Relaxed crystal structures

Pd3Sn2S2 (R-3m), relaxed in r2SCAN+rVV10:
{"group": "R-3m", "cell": {"a": 5.881, "c": 13.365}, "sites": [["Pd", "9d", 0.5, 0, 0.5], ["Sn", "3a", 0, 0, 0], ["Sn", "3b", 0, 0, 0.5], ["S", "6c", 0, 0, 0.2881]]}

Sn4TeS3 (Pm-3m), relaxed in r2SCAN+rVV10:
{"group": "Pm-3m", "cell": {"a": 5.95}, "sites": [["Te", "1a", 0, 0, 0], ["S", "3c", 0, 0.5, 0.5], ["Sn", "1b", 0.5, 0.5, 0.5], ["Sn", "3d", 0.5, 0, 0]]}

Sn2TeS (R-3m), relaxed in r2SCAN+rVV10:
{"group": "R-3m", "cell": {"a": 4.293, "c": 20.827}, "sites": [["S", "3a", 0, 0, 0], ["Te", "3b", 0, 0, 0.5], ["Sn", "6c", 0, 0, 0.259]]}

La2SnS (R-3m), relaxed in r2SCAN+rVV10:
{"group": "R-3m", "cell": {"a": 4.407, "c": 21.598}, "sites": [["S", "3a", 0, 0, 0], ["Sn", "3b", 0, 0, 0.5], ["La", "6c", 0, 0, 0.2559]]}

PbSnS2 (R-3m), relaxed in r2SCAN+rVV10:
{"group": "R-3m", "cell": {"a": 4.145, "c": 20.323}, "sites": [["Sn", "3a", 0, 0, 0], ["Pb", "3b", 0, 0, 0.5], ["S", "6c", 0, 0, 0.2529]]}

Li2Sn3S4 (R-3m), relaxed in r2SCAN+rVV10:
{"group": "R-3m", "cell": {"a": 8.009, "c": 10.552}, "sites": [["Li", "6c", 0, 0, 0.1263], ["Sn", "9e", 0.5, 0, 0], ["S", "9d", 0.5, 0, 0.5], ["S", "3b", 0, 0, 0.5]]}

Na2Sn3S4 (R-3m), relaxed in r2SCAN+rVV10:
{"group": "R-3m", "cell": {"a": 8.541, "c": 10.075}, "sites": [["Na", "6c", 0, 0, 0.1202], ["Sn", "9e", 0.5, 0, 0], ["S", "9d", 0.5, 0, 0.5], ["S", "3b", 0, 0, 0.5]]}

Cd2Sn3S4 (R-3m), relaxed in r2SCAN:
{"group": "R-3m", "cell": {"a": 8.603, "c": 10.816}, "sites": [["Cd", "6c", 0, 0, 0.1213], ["Sn", "9e", 0.5, 0, 0], ["S", "9d", 0.5, 0, 0.5], ["S", "3b", 0, 0, 0.5]]}

Au2Sn3S4 (R-3m), relaxed in r2SCAN+rVV10:
{"group": "R-3m", "cell": {"a": 8.369, "c": 10.352}, "sites": [["Au", "6c", 0, 0, 0.1322], ["Sn", "9e", 0.5, 0, 0], ["S", "9d", 0.5, 0, 0.5], ["S", "3b", 0, 0, 0.5]]}
